Relaxed structures from a DFT study of an O vacancy holding one H in amorphous In-Ga-Zn oxide (In:Ga:Zn = 2:1:3)

They can include metastable forms and reference structures, such as a clean host or a free molecule. Learned potentials proposed many of the starting structures, and made any amorphous part.

A periodic cell (Ga12HIn24O89Zn36, charge +1), relaxed in r2SCAN:
162
Lattice="12.6329 0 0 0 12.6329 0 0 0 12.6329" pbc="T T T"
Zn 8.518 9.485 0.043
In 6.405 12.02 0.008
Ga 8.897 4.409 0.083
Zn 10.999 7.068 0.374
In 1.818 8.441 0.384
Zn 11.474 9.892 0.428
O 3.471 2.178 0.543
Ga 0.705 5.092 0.516
Zn 4.2 5.775 0.456
Zn 1.475 1.826 0.599
O 1.631 10.811 0.661
O 8.416 11.308 0.73
O 2.249 6.153 0.828
Zn 10.829 0.663 0.882
O 12.128 2.031 0.911
O 5.5 7.111 0.889
O 5.646 10.279 1.04
O 12.47 8.369 1.185
Zn 3.601 10.821 1.276
O 6.315 0.897 1.447
O 11.236 11.482 1.625
O 5.127 4.262 1.664
O 9.389 3.845 1.774
In 7.918 2.207 1.883
In 8.217 6.768 1.924
O 8.062 8.792 1.907
O 2.953 8.993 2.07
Zn 0.604 11.693 2.146
O 0.2 4.481 2.207
O 10.36 6.457 2.217
Zn 4.587 8.021 2.329
Ga 9.417 11.586 2.266
O 1.469 0.83 2.394
O 9.439 0.852 2.375
Zn 3.797 2.847 2.373
Ga 6.757 9.919 2.515
Zn 2.194 5.713 2.831
Zn 0.416 2.492 2.877
Zn 11.811 7.677 2.896
O 3.952 11.651 3.038
H 7.177 11.336 3.086
Zn 5.716 0.13 3.208
In 10.93 4.552 3.238
Ga 5.427 5.204 3.249
O 7.203 5.784 3.385
O 4.102 6.462 3.354
O 2.848 4.06 3.511
Zn 1.612 8.99 3.536
O 1.025 7.105 3.587
O 4.602 1.667 3.674
O 5.562 9.086 3.7
O 0.793 10.69 3.768
O 7.573 2.466 3.911
O 11.495 2.373 4.037
O 9.618 11.093 3.99
In 2.824 0.6 4.074
In 9.544 1.777 4.444
O 11.274 8.624 4.391
O 1.571 2.214 4.746
In 4.104 10.37 4.704
In 11.58 10.671 4.764
O 5.558 4.398 4.921
O 9.653 4.075 4.956
In 7.668 4.385 5.018
O 11.973 5.283 5.035
Zn 3.702 7.031 5.145
O 6.185 12.185 5.095
O 2.764 8.774 5.217
Zn 5.688 2.285 5.266
Ga 0.699 6.422 5.29
Ga 2.629 3.715 5.368
Zn 9.693 8.474 5.372
Zn 6.323 8.486 5.484
O 8.002 9.231 5.489
In 8.115 11.31 5.566
O 2.413 5.672 5.745
O 3.252 12.029 5.801
O 9.271 0.421 5.945
In 12.616 1.734 5.91
O 12.293 12.33 5.945
O 3.966 2.647 6.123
O 5.22 7.177 6.329
O 5.104 9.868 6.524
O 7.149 2.525 6.668
In 10.674 4.969 6.679
Zn 5.457 5.3 6.695
O 0.495 7.557 6.697
O 10.67 10.11 6.651
O 10.033 7.038 6.753
Zn 1.521 11.894 6.827
O 7.46 5.463 6.92
Ga 1.973 8.646 6.938
O 11.617 3.052 7.049
In 5.251 11.892 7.04
O 1.881 3.798 7.355
Zn 11.458 8.416 7.351
Zn 10.965 11.902 7.435
Zn 8.181 0.937 7.534
O 1.308 10.175 7.54
O 1.488 1.016 7.643
O 7.301 11.711 7.695
Zn 8.398 7.085 7.763
Zn 2.672 5.564 7.878
In 3.258 2.195 7.961
O 3.028 7.71 8.154
In 5.055 8.39 8.168
In 7.461 3.819 8.304
O 9.532 3.995 8.325
O 4.521 4.646 8.263
Zn 0.313 3.795 8.416
O 4.85 0.693 8.492
Zn 10.55 2.299 8.508
O 9.865 0.534 8.592
O 7.144 8.303 8.584
O 11.857 5.385 8.802
O 12.193 11.895 9.057
O 11.906 8.499 9.258
Zn 0.452 10.113 9.304
O 5.032 10.21 9.341
Zn 0.704 0.842 9.424
O 7.6 1.993 9.429
In 7.321 10.305 9.447
Ga 6.209 0.811 9.741
O 12.195 2.452 9.681
O 9.286 6.91 9.712
Zn 10.144 5.177 9.79
O 2.101 5.682 9.807
O 2.814 2.358 9.949
Ga 5.077 5.24 9.905
O 9.347 10.328 9.927
O 6.913 4.996 9.995
In 0.189 6.708 10.088
O 5.032 7.077 10.057
Zn 10.214 8.639 10.229
Zn 3.059 7.508 10.287
O 2.073 10.943 10.251
In 10.482 12.001 10.336
In 7.401 7.001 10.623
Ga 3.794 10.44 10.685
O 7.012 12.043 10.651
Zn 2.466 4.048 10.786
Zn 8.693 2.11 11.01
O 1.348 8.111 11.038
O 5.426 1.512 11.242
O 9.934 3.849 11.276
In 3.41 0.963 11.361
O 7.155 8.94 11.378
O 1.28 0.681 11.525
O 4.357 4.568 11.498
O 11.941 10.958 11.537
O 10.191 1.038 11.645
In 11.769 2.795 11.651
Ga 1.043 11.487 11.695
O 3.707 8.922 11.761
O 12.075 5.844 11.998
O 4.2 11.752 11.997
O 1.121 3.618 12.122
O 10.178 8.617 12.229
Zn 5.517 8.673 12.38
O 7.596 3.012 12.532
In 5.443 3.033 12.589
O 8.293 6.117 12.56

A periodic cell (Ga12HIn24O89Zn36, charge +1), relaxed in HSE06:
162
Lattice="12.6329 0 0 0 12.6329 0 0 0 12.6329" pbc="T T T"
In 6.4 12.015 0.014
Ga 8.886 4.408 0.074
Zn 8.505 9.482 0.05
Zn 11.025 7.105 0.368
In 1.81 8.445 0.38
Zn 11.485 9.92 0.436
O 3.457 2.206 0.543
Ga 0.689 5.104 0.481
Zn 4.174 5.774 0.452
Zn 1.432 1.851 0.607
O 1.626 10.85 0.685
O 12.116 2.049 0.832
O 2.231 6.149 0.825
O 8.399 11.301 0.751
Zn 10.832 0.69 0.864
O 5.454 7.107 0.916
O 5.641 10.281 1.04
O 12.478 8.387 1.191
Zn 3.597 10.811 1.28
O 6.325 0.875 1.462
O 11.237 11.514 1.625
O 5.093 4.244 1.686
O 9.378 3.843 1.759
In 7.908 2.203 1.871
In 8.268 6.768 1.921
O 8.038 8.769 1.901
O 2.928 8.984 2.062
O 0.157 4.528 2.163
O 10.374 6.45 2.199
Zn 0.602 11.76 2.167
Ga 9.425 11.605 2.259
O 1.479 0.91 2.438
O 9.437 0.87 2.358
Zn 3.779 2.858 2.4
Zn 4.538 7.993 2.36
Ga 6.741 9.896 2.513
Zn 2.167 5.698 2.822
Zn 11.818 7.657 2.902
Zn 0.672 2.692 3.066
H 7.19 11.292 3.113
O 3.943 11.634 3.057
Zn 5.693 0.139 3.212
In 10.927 4.528 3.196
Ga 5.494 5.235 3.211
O 7.251 5.783 3.369
O 4.071 6.383 3.354
O 2.542 3.92 3.483
Zn 1.601 9.009 3.54
O 1.029 7.112 3.6
O 4.567 1.671 3.701
O 5.54 9.068 3.697
O 0.776 10.711 3.769
O 7.596 2.47 3.888
O 11.549 2.378 4.01
O 9.63 11.118 3.981
In 2.823 0.563 4.09
In 9.574 1.789 4.392
O 11.251 8.636 4.364
In 4.114 10.363 4.72
In 11.572 10.659 4.759
O 1.608 2.106 4.92
O 9.662 4.066 4.919
O 5.573 4.407 4.874
In 7.677 4.354 5.013
O 11.972 5.279 5.014
Zn 3.704 7.016 5.144
O 6.175 12.185 5.093
O 2.773 8.771 5.212
Zn 5.671 2.307 5.275
Ga 0.704 6.405 5.286
Ga 2.591 3.688 5.434
Zn 9.698 8.49 5.403
Zn 6.331 8.51 5.49
O 8.005 9.267 5.469
In 8.107 11.337 5.524
O 2.413 5.641 5.724
O 3.262 12.012 5.81
O 9.249 0.452 5.89
In 12.535 1.684 5.889
O 12.281 12.3 5.967
O 3.995 2.721 6.179
O 5.228 7.185 6.316
O 5.105 9.871 6.531
In 10.669 4.954 6.641
O 10.695 10.068 6.646
O 7.157 2.552 6.652
Zn 5.478 5.303 6.665
O 0.521 7.542 6.688
O 10.04 7.018 6.75
Zn 1.531 11.883 6.844
O 7.476 5.448 6.896
Ga 1.987 8.64 6.935
O 11.621 3.049 7.027
In 5.27 11.883 7.04
O 1.892 3.795 7.382
Zn 11.482 8.375 7.361
Zn 8.186 0.932 7.508
O 1.318 10.157 7.548
Zn 10.971 11.844 7.457
O 1.505 0.976 7.705
O 7.309 11.71 7.679
Zn 8.402 7.065 7.77
Zn 2.703 5.554 7.896
In 3.241 2.151 7.966
O 3.05 7.716 8.146
In 5.067 8.388 8.169
In 7.475 3.819 8.293
O 9.54 3.996 8.298
O 4.548 4.708 8.257
Zn 0.301 3.784 8.402
O 4.867 0.681 8.477
Zn 10.554 2.292 8.49
O 9.871 0.523 8.562
O 7.148 8.315 8.571
O 11.871 5.381 8.811
O 12.173 11.863 9.073
O 11.911 8.48 9.271
Zn 0.463 10.098 9.313
O 5.035 10.197 9.347
Zn 0.686 0.804 9.448
O 7.583 1.995 9.418
In 7.317 10.309 9.439
O 12.188 2.433 9.667
O 9.281 6.915 9.713
Ga 6.197 0.813 9.752
Zn 10.148 5.18 9.768
O 2.114 5.695 9.812
Ga 5.1 5.262 9.9
O 9.335 10.339 9.924
O 2.913 2.38 9.961
O 6.932 5.013 9.965
In 0.205 6.7 10.088
O 5.052 7.092 10.068
Zn 10.213 8.652 10.233
Zn 3.067 7.517 10.285
O 2.069 10.92 10.274
In 10.47 12.002 10.336
In 7.41 7.006 10.621
Ga 3.799 10.446 10.69
O 6.985 12.032 10.654
Zn 2.487 4.052 10.78
Zn 8.664 2.115 11.011
O 1.353 8.096 11.05
O 5.443 1.502 11.274
O 9.919 3.853 11.267
In 3.419 0.982 11.393
O 7.15 8.922 11.382
O 1.31 0.682 11.51
O 4.389 4.588 11.494
O 10.148 1.024 11.619
In 11.754 2.806 11.615
O 11.945 10.995 11.552
Ga 1.052 11.496 11.708
O 3.703 8.931 11.765
O 12.067 5.872 11.975
O 4.199 11.761 11.991
O 1.107 3.644 12.083
O 10.182 8.645 12.235
Zn 5.511 8.658 12.393
O 7.57 3.024 12.544
In 5.421 3.049 12.585
O 8.271 6.109 12.568

A periodic cell (Ga12HIn24O89Zn36, charge -1), relaxed in r2SCAN:
162
Lattice="12.6329 0 0 0 12.6329 0 0 0 12.6329" pbc="T T T"
Ga 8.951 4.519 0.111
In 6.485 12.014 0.334
Zn 10.896 7.04 0.406
In 1.823 8.425 0.422
Zn 11.524 9.839 0.388
O 3.401 2.159 0.539
Zn 4.154 5.707 0.457
Zn 1.452 1.805 0.632
Ga 0.648 5.106 0.572
O 8.512 11.261 0.647
O 1.584 10.769 0.684
Zn 10.769 0.577 0.786
O 12.096 1.947 0.918
O 2.209 6.148 0.86
O 5.418 7.068 0.872
O 6.214 1.337 1.087
O 5.78 10.131 1.146
O 12.48 8.332 1.182
Zn 3.582 10.829 1.302
O 11.24 11.407 1.548
O 5.061 4.238 1.629
O 9.517 3.809 1.709
In 7.936 2.304 1.843
In 8.128 7.044 1.943
O 9.338 0.787 2.13
O 2.992 8.997 2.081
Zn 0.539 11.665 2.148
O 0.119 4.462 2.232
O 10.328 6.521 2.237
Ga 9.441 11.477 2.302
O 1.386 0.805 2.437
Zn 3.805 2.825 2.357
Zn 4.614 8.025 2.358
Ga 6.98 9.4 2.42
H 6.87 12.124 2.5
Zn 0.269 2.451 2.868
Zn 2.241 5.742 2.851
Zn 11.816 7.699 2.914
O 3.895 11.661 3.039
Zn 5.665 0.122 3.233
Ga 5.493 5.191 3.176
O 7.29 5.571 3.179
In 10.864 4.608 3.265
O 8.243 10.39 3.254
O 4.154 6.448 3.367
O 2.842 4.06 3.494
O 1.036 7.146 3.597
Zn 1.709 9.014 3.574
O 4.596 1.637 3.713
O 5.657 9.028 3.778
O 0.897 10.717 3.792
O 7.807 2.403 3.909
O 10.149 11.826 4.042
In 2.753 0.574 4.079
O 11.388 2.401 4.112
O 11.058 8.838 4.175
In 9.648 1.292 4.266
O 1.541 2.242 4.728
In 4.275 10.433 4.719
In 11.731 10.717 4.822
O 5.6 4.402 4.881
In 7.711 4.274 4.996
O 9.656 4.603 4.952
O 12.133 5.214 5.104
Zn 3.809 7.062 5.151
O 2.879 8.813 5.213
In 8.087 11.242 5.188
O 6.043 11.936 5.158
Zn 5.6 2.352 5.305
Ga 2.592 3.751 5.344
Ga 0.788 6.419 5.302
Zn 9.743 8.542 5.461
Zn 6.383 8.547 5.603
O 2.499 5.708 5.741
O 3.236 12.032 5.803
O 8.067 9.277 5.902
O 8.921 0.328 5.973
In 12.632 1.817 5.964
O 12.338 12.405 6.004
O 3.911 2.722 6.144
O 5.279 7.175 6.384
O 7.065 2.598 6.649
O 0.55 7.678 6.593
In 10.714 5.046 6.695
Zn 5.495 5.277 6.682
O 5.08 9.845 6.658
O 10.843 10.105 6.68
O 10.087 7.118 6.818
O 7.473 5.473 6.947
Ga 2.061 8.706 6.916
Zn 1.551 11.962 6.885
O 11.58 3.095 7.087
In 5.142 11.882 7.143
O 1.837 3.869 7.359
Zn 11.541 8.402 7.393
Zn 11.032 11.908 7.446
Zn 8.111 0.935 7.578
O 1.466 1.103 7.628
O 1.42 10.222 7.584
Zn 8.375 7.118 7.749
Zn 2.685 5.591 7.9
In 3.242 2.269 8.004
O 3.017 7.695 8.157
In 5.057 8.355 8.241
O 6.972 12.041 8.242
In 7.453 3.829 8.326
O 9.522 4.017 8.347
O 4.519 4.644 8.273
O 9.896 0.507 8.532
O 4.636 0.689 8.533
Zn 10.514 2.313 8.527
Zn 0.292 3.822 8.453
O 7.143 8.323 8.671
O 11.869 5.452 8.798
O 12.263 11.953 9.073
O 11.965 8.54 9.281
Zn 0.516 10.161 9.321
O 7.608 1.971 9.408
O 4.983 10.172 9.447
Zn 0.768 0.959 9.469
In 7.183 10.347 9.606
Ga 6.2 0.693 9.689
O 12.146 2.491 9.707
O 9.309 6.933 9.69
Zn 10.163 5.196 9.789
O 2.086 5.68 9.84
O 2.547 2.331 9.946
Ga 5.061 5.223 9.932
O 6.902 5.024 10.011
In 0.199 6.718 10.148
O 4.988 7.063 10.089
Zn 10.251 8.629 10.168
O 9.264 10.355 10.154
Zn 3.059 7.508 10.326
O 2.109 10.974 10.309
In 10.524 12.044 10.302
In 7.447 6.988 10.654
Zn 2.423 4.036 10.835
Ga 3.805 10.473 10.817
O 5.258 1.782 10.881
O 6.856 12.05 10.914
Zn 8.648 2.2 11.023
O 1.37 8.13 11.059
In 3.412 0.981 11.345
O 9.972 3.922 11.284
O 7.135 8.914 11.395
O 4.306 4.54 11.491
O 11.945 10.933 11.488
O 1.272 0.669 11.579
O 10.172 1.074 11.574
In 11.734 2.808 11.694
Ga 1.033 11.491 11.727
O 3.7 8.934 11.842
O 12.059 5.883 12.025
O 1.063 3.638 12.17
O 10.213 8.606 12.175
Zn 8.7 9.786 12.16
O 4.186 11.778 12.153
Zn 5.519 8.647 12.411
In 5.483 2.969 12.541
O 7.646 3.19 12.46
O 8.385 6.235 12.577

A periodic cell (Ga12HIn24O89Zn36, charge -1), relaxed in HSE06:
162
Lattice="12.6329 0 0 0 12.6329 0 0 0 12.6329" pbc="T T T"
Ga 8.944 4.523 0.109
In 6.499 12.019 0.33
Zn 10.931 7.066 0.414
In 1.821 8.422 0.427
Zn 11.527 9.854 0.395
O 3.408 2.172 0.534
Zn 4.16 5.699 0.462
Zn 1.454 1.793 0.612
Ga 0.645 5.092 0.58
O 8.509 11.265 0.646
O 1.576 10.774 0.684
Zn 10.754 0.551 0.751
O 12.091 1.917 0.877
O 2.205 6.127 0.877
O 5.399 7.077 0.886
O 6.236 1.337 1.069
O 5.779 10.15 1.136
O 12.487 8.346 1.192
Zn 3.579 10.826 1.296
O 5.072 4.237 1.637
O 11.229 11.409 1.567
O 9.505 3.818 1.706
In 7.946 2.3 1.832
In 8.125 7.057 1.932
O 9.342 0.79 2.123
O 2.977 8.991 2.076
O 0.065 4.431 2.213
O 10.323 6.536 2.231
Zn 0.541 11.667 2.157
Ga 9.435 11.485 2.304
O 1.378 0.823 2.439
Zn 3.802 2.845 2.367
Zn 4.601 8.03 2.373
Ga 6.969 9.419 2.414
H 6.868 12.141 2.493
Zn 0.204 2.428 2.835
Zn 2.264 5.757 2.865
Zn 11.811 7.712 2.928
O 3.872 11.657 3.047
Zn 5.643 0.112 3.246
In 10.841 4.636 3.248
Ga 5.519 5.207 3.169
O 7.305 5.596 3.18
O 8.228 10.409 3.244
O 4.167 6.444 3.381
O 2.806 4.054 3.505
O 1.033 7.145 3.607
Zn 1.709 9.017 3.582
O 4.582 1.64 3.716
O 5.647 9.053 3.773
O 0.864 10.705 3.796
O 7.824 2.414 3.885
O 10.135 11.828 4.047
In 2.749 0.583 4.073
O 11.381 2.365 4.13
O 11.036 8.845 4.179
In 9.634 1.285 4.256
In 4.266 10.444 4.729
O 1.556 2.216 4.771
In 11.707 10.714 4.819
O 5.62 4.412 4.867
O 9.656 4.59 4.938
In 7.717 4.261 4.991
O 12.108 5.245 5.096
Zn 3.809 7.058 5.168
O 2.886 8.818 5.215
In 8.066 11.245 5.167
O 6.025 11.921 5.164
Zn 5.586 2.376 5.308
Ga 0.789 6.416 5.307
Ga 2.586 3.742 5.357
Zn 9.745 8.546 5.495
Zn 6.372 8.574 5.599
O 2.492 5.702 5.744
O 3.233 12.043 5.79
O 8.862 0.336 5.936
In 12.616 1.803 5.949
O 8.061 9.301 5.884
O 12.332 12.398 6.001
O 3.921 2.75 6.17
O 5.289 7.189 6.387
O 7.078 2.628 6.634
O 0.572 7.671 6.6
In 10.706 5.034 6.674
Zn 5.524 5.291 6.677
O 5.06 9.854 6.668
O 10.866 10.081 6.684
O 10.095 7.103 6.83
O 7.494 5.468 6.943
Ga 2.075 8.703 6.919
Zn 1.551 11.955 6.863
O 11.596 3.099 7.072
In 5.149 11.876 7.145
O 1.845 3.861 7.363
Zn 11.563 8.374 7.407
Zn 11.06 11.879 7.455
Zn 8.118 0.915 7.579
O 1.455 1.085 7.642
O 1.43 10.218 7.575
Zn 8.379 7.104 7.768
Zn 2.708 5.574 7.91
In 3.218 2.236 7.992
O 3.037 7.707 8.161
In 5.067 8.358 8.247
In 7.474 3.828 8.315
O 9.537 4.014 8.335
O 4.542 4.684 8.271
O 6.964 12.034 8.253
Zn 0.29 3.824 8.445
O 9.912 0.502 8.507
O 4.645 0.686 8.516
Zn 10.538 2.309 8.515
O 7.145 8.337 8.667
O 11.882 5.452 8.821
O 12.253 11.932 9.089
O 11.975 8.525 9.302
Zn 0.524 10.15 9.304
O 7.607 1.97 9.394
Zn 0.766 0.945 9.479
O 4.984 10.16 9.461
In 7.176 10.343 9.615
Ga 6.2 0.69 9.685
O 12.152 2.483 9.711
O 9.304 6.936 9.701
Zn 10.167 5.196 9.78
O 2.096 5.675 9.843
O 2.583 2.333 9.944
Ga 5.082 5.231 9.931
O 6.92 5.033 9.986
O 5.008 7.066 10.098
In 0.216 6.702 10.164
Zn 10.254 8.634 10.178
O 9.258 10.362 10.153
Zn 3.07 7.505 10.325
O 2.093 10.933 10.317
In 10.513 12.044 10.291
In 7.452 6.987 10.657
Zn 2.44 4.03 10.843
Ga 3.798 10.47 10.819
O 5.275 1.773 10.892
O 6.842 12.042 10.915
Zn 8.633 2.208 11.022
O 1.382 8.095 11.085
O 9.978 3.928 11.293
In 3.43 0.994 11.35
O 7.135 8.902 11.392
O 10.157 1.071 11.546
O 4.334 4.541 11.49
O 11.928 10.99 11.522
O 1.308 0.657 11.56
In 11.727 2.808 11.685
Ga 1.035 11.488 11.724
O 3.698 8.939 11.847
O 12.073 5.891 12.036
O 4.168 11.784 12.136
O 1.052 3.636 12.163
O 10.217 8.618 12.182
Zn 8.693 9.784 12.16
Zn 5.517 8.648 12.415
In 5.486 2.963 12.547
O 7.643 3.196 12.461
O 8.357 6.228 12.58

A periodic cell (Ga12HIn24O89Zn36, charge +1), relaxed in r2SCAN:
162
Lattice="12.6329 0 0 0 12.6329 0 0 0 12.6329" pbc="T T T"
In 5.459 2.978 0.032
Ga 8.886 4.466 0.062
Zn 8.463 9.432 0.107
Zn 10.972 7.101 0.337
Zn 4.153 5.745 0.433
In 1.831 8.477 0.372
Ga 0.685 5.136 0.542
Zn 11.4 9.908 0.458
Zn 1.452 1.886 0.65
O 3.452 2.155 0.59
O 1.697 10.837 0.664
O 8.312 11.28 0.698
Zn 10.889 0.769 0.788
O 2.228 6.183 0.847
O 5.412 7.121 0.802
O 12.122 2.19 0.936
O 12.482 8.382 1.131
O 5.601 10.407 1.157
O 6.276 1.064 1.273
Zn 3.597 10.851 1.337
O 11.502 11.703 1.467
O 9.426 3.888 1.726
O 5.064 4.251 1.676
In 8.009 2.226 1.834
H 10.064 9.765 1.85
O 7.785 8.747 1.884
In 8.235 6.771 2.005
O 9.419 0.725 2.096
O 2.958 8.996 2.075
Ga 9.651 11.365 2.074
O 0.192 4.544 2.248
O 10.365 6.519 2.19
Zn 0.702 11.766 2.183
Zn 4.581 7.973 2.306
Zn 3.772 2.83 2.416
O 1.512 0.918 2.466
Ga 6.693 9.986 2.671
Zn 2.163 5.692 2.845
Zn 11.821 7.732 2.842
Zn 0.34 2.512 2.925
Zn 5.708 0.169 2.983
O 3.89 11.731 3.107
In 10.903 4.585 3.257
Ga 5.412 5.176 3.26
O 7.183 5.685 3.345
O 4.085 6.433 3.359
Zn 1.605 8.976 3.518
O 2.843 4.049 3.558
O 1.01 7.113 3.594
O 4.715 1.646 3.726
O 5.438 9.044 3.718
O 6.949 11.487 3.739
O 0.854 10.7 3.793
O 7.87 2.355 3.896
O 9.878 11.488 3.941
O 11.345 2.366 4.062
In 2.853 0.706 4.207
In 9.654 1.138 4.181
O 11.291 8.63 4.382
In 4.011 10.357 4.687
O 1.465 2.26 4.762
In 11.65 10.652 4.791
O 5.594 4.354 4.929
O 9.623 4.798 4.884
In 7.73 4.215 4.995
O 12.159 5.131 5.112
Zn 3.699 7.061 5.128
O 2.716 8.774 5.247
O 8.056 9.102 5.171
Ga 0.7 6.457 5.311
Zn 9.717 8.247 5.307
Zn 5.572 2.372 5.371
Ga 2.498 3.769 5.407
Zn 6.337 8.456 5.426
In 8.296 11.121 5.522
O 2.425 5.724 5.782
In 12.522 1.769 5.929
O 3.322 12.03 5.9
O 9.18 0.321 6.004
O 12.265 12.355 5.956
O 3.801 2.579 6.071
O 5.225 7.171 6.305
O 5.146 9.858 6.419
O 7.091 2.542 6.637
O 10.546 10.175 6.607
In 10.702 5.04 6.674
Zn 5.479 5.3 6.675
O 0.434 7.618 6.693
O 10.039 7.096 6.842
O 7.442 5.458 6.93
Zn 1.465 11.936 6.882
Ga 1.925 8.666 6.965
O 11.552 3.083 7.073
O 1.843 3.846 7.365
Zn 11.395 8.506 7.378
In 4.984 11.64 7.435
Zn 10.889 11.96 7.427
Zn 8.084 0.905 7.505
O 7.151 11.688 7.503
O 1.442 1.064 7.627
O 1.298 10.21 7.581
Zn 8.347 7.051 7.797
Zn 2.676 5.595 7.886
In 3.206 2.239 7.978
O 3.021 7.738 8.146
In 5.059 8.342 8.128
O 4.522 4.61 8.249
In 7.45 3.849 8.306
O 9.511 4.04 8.319
Zn 0.266 3.833 8.415
O 4.795 0.756 8.496
Zn 10.492 2.327 8.528
O 7.127 8.422 8.465
O 9.79 0.564 8.595
O 11.841 5.441 8.811
O 12.176 11.974 9.029
O 4.894 10.291 9.2
O 11.889 8.537 9.262
O 7.583 2.023 9.394
Zn 0.404 10.177 9.36
In 7.348 10.331 9.404
Zn 0.7 0.921 9.451
Ga 6.157 0.905 9.742
O 12.158 2.507 9.684
O 9.191 6.947 9.708
Zn 10.113 5.242 9.765
O 2.11 5.709 9.803
O 9.366 10.38 9.815
O 2.636 2.333 9.943
Ga 5.072 5.21 9.909
O 6.908 5.006 10.02
O 5.047 7.066 9.997
In 0.197 6.749 10.091
Zn 10.175 8.667 10.206
Zn 3.09 7.525 10.29
O 2.042 11.045 10.269
In 10.494 12.036 10.326
O 6.93 12.072 10.562
In 7.356 6.997 10.728
Ga 3.749 10.504 10.676
Zn 2.464 4.068 10.786
Zn 8.706 2.179 10.971
O 1.382 8.144 11.019
O 5.302 1.688 11.12
O 9.923 3.919 11.25
O 7.099 8.996 11.34
In 3.349 0.997 11.382
O 4.34 4.543 11.492
O 11.948 10.85 11.456
O 1.213 0.709 11.608
O 10.214 1.102 11.575
In 11.78 2.92 11.649
O 3.742 8.98 11.715
Ga 0.993 11.514 11.747
O 4.255 11.813 11.934
O 12.067 5.859 11.988
O 1.141 3.677 12.139
O 10.108 8.601 12.162
O 7.616 3.056 12.496
Zn 5.518 8.778 12.465
O 8.255 6.167 12.6
In 6.433 12.02 12.606

A periodic cell (Ga12HIn24O89Zn36, charge +1), relaxed in HSE06:
162
Lattice="12.6329 0 0 0 12.6329 0 0 0 12.6329" pbc="T T T"
In 5.458 2.989 0.031
Ga 8.897 4.457 0.083
Zn 8.455 9.445 0.113
Zn 10.988 7.125 0.349
Zn 4.148 5.738 0.442
In 1.815 8.468 0.381
Zn 11.402 9.922 0.46
Zn 1.45 1.878 0.616
O 3.454 2.175 0.578
Ga 0.674 5.12 0.554
O 1.686 10.842 0.661
O 8.267 11.285 0.721
Zn 10.876 0.758 0.765
O 5.384 7.129 0.81
O 12.126 2.166 0.887
O 2.217 6.158 0.865
O 5.581 10.412 1.13
O 12.479 8.396 1.151
O 6.274 1.064 1.271
Zn 3.583 10.83 1.33
O 11.481 11.704 1.48
O 9.437 3.864 1.732
O 5.069 4.243 1.686
In 8.006 2.216 1.832
O 7.764 8.744 1.886
H 10.021 9.768 1.852
In 8.255 6.792 2.01
O 9.417 0.731 2.089
O 2.933 8.982 2.068
Ga 9.636 11.372 2.077
O 0.15 4.514 2.24
O 10.362 6.511 2.193
Zn 0.688 11.769 2.177
Zn 4.562 7.974 2.319
Zn 3.766 2.846 2.426
O 1.505 0.932 2.455
Ga 6.669 9.997 2.635
Zn 0.351 2.518 2.926
Zn 2.18 5.704 2.856
Zn 11.81 7.721 2.861
Zn 5.674 0.182 2.962
O 3.873 11.714 3.104
Ga 5.457 5.194 3.242
In 10.889 4.581 3.251
O 7.221 5.682 3.328
O 4.104 6.416 3.369
Zn 1.593 8.983 3.53
O 2.767 4.024 3.557
O 1.007 7.111 3.606
O 4.673 1.638 3.742
O 5.432 9.064 3.71
O 6.916 11.494 3.711
O 0.842 10.716 3.798
O 7.871 2.345 3.879
O 9.869 11.502 3.941
O 11.362 2.334 4.065
In 2.829 0.671 4.178
In 9.657 1.145 4.165
O 11.274 8.663 4.364
In 4.011 10.363 4.693
O 1.493 2.209 4.81
In 11.64 10.665 4.785
O 5.619 4.363 4.904
O 9.63 4.706 4.887
In 7.733 4.187 4.997
O 12.131 5.159 5.107
Zn 3.707 7.055 5.137
O 2.728 8.777 5.239
O 8.055 9.161 5.215
Ga 0.712 6.441 5.316
Zn 5.558 2.387 5.369
Ga 2.502 3.754 5.418
Zn 9.738 8.349 5.386
Zn 6.335 8.499 5.426
In 8.216 11.18 5.463
O 2.431 5.711 5.78
In 12.509 1.764 5.918
O 3.317 12.037 5.886
O 9.133 0.327 5.963
O 12.254 12.362 5.96
O 3.834 2.649 6.126
O 5.242 7.188 6.3
O 5.129 9.881 6.417
O 7.099 2.567 6.63
O 10.625 10.126 6.618
In 10.687 5.032 6.658
Zn 5.507 5.315 6.661
O 0.473 7.604 6.695
O 10.049 7.085 6.847
O 7.462 5.451 6.932
Zn 1.462 11.931 6.866
Ga 1.951 8.666 6.961
O 11.563 3.087 7.06
O 1.838 3.84 7.371
Zn 11.447 8.455 7.404
Zn 10.895 11.916 7.429
Zn 8.084 0.905 7.496
In 4.973 11.639 7.452
O 7.123 11.71 7.495
O 1.318 10.204 7.573
O 1.449 1.04 7.663
Zn 8.351 7.055 7.807
Zn 2.698 5.577 7.893
In 3.181 2.219 7.98
O 3.048 7.753 8.146
In 5.075 8.344 8.13
O 4.545 4.67 8.247
In 7.468 3.85 8.302
O 9.523 4.035 8.315
Zn 0.257 3.835 8.413
O 7.133 8.465 8.416
O 4.786 0.748 8.508
Zn 10.509 2.318 8.514
O 9.802 0.556 8.562
O 11.852 5.44 8.845
O 12.162 11.948 9.034
O 4.882 10.288 9.191
O 11.903 8.515 9.296
Zn 0.409 10.165 9.341
O 7.577 2.02 9.388
In 7.355 10.331 9.388
Zn 0.683 0.889 9.46
Ga 6.157 0.896 9.739
O 12.162 2.492 9.685
O 9.182 6.95 9.718
Zn 10.114 5.242 9.76
O 2.123 5.718 9.806
O 9.36 10.39 9.814
Ga 5.094 5.233 9.906
O 2.718 2.366 9.954
O 6.925 5.009 10.01
O 5.08 7.082 10.005
In 0.212 6.731 10.12
Zn 10.176 8.677 10.214
Zn 3.099 7.533 10.283
O 2.027 11.003 10.269
In 10.486 12.038 10.313
O 6.913 12.05 10.552
Ga 3.743 10.504 10.666
Zn 2.485 4.083 10.8
In 7.38 6.973 10.765
Zn 8.686 2.19 10.982
O 1.391 8.108 11.053
O 5.352 1.648 11.165
O 9.925 3.921 11.264
O 7.111 8.967 11.336
In 3.377 1.016 11.38
O 4.374 4.555 11.492
O 11.935 10.894 11.475
O 1.254 0.696 11.57
O 10.19 1.091 11.551
In 11.774 2.92 11.634
O 3.737 8.986 11.703
Ga 0.999 11.508 11.736
O 4.242 11.821 11.907
O 12.071 5.87 12.009
O 1.125 3.686 12.122
O 10.106 8.612 12.171
Zn 5.511 8.763 12.44
O 7.612 3.064 12.515
O 8.254 6.151 12.623
In 6.412 12.032 12.592
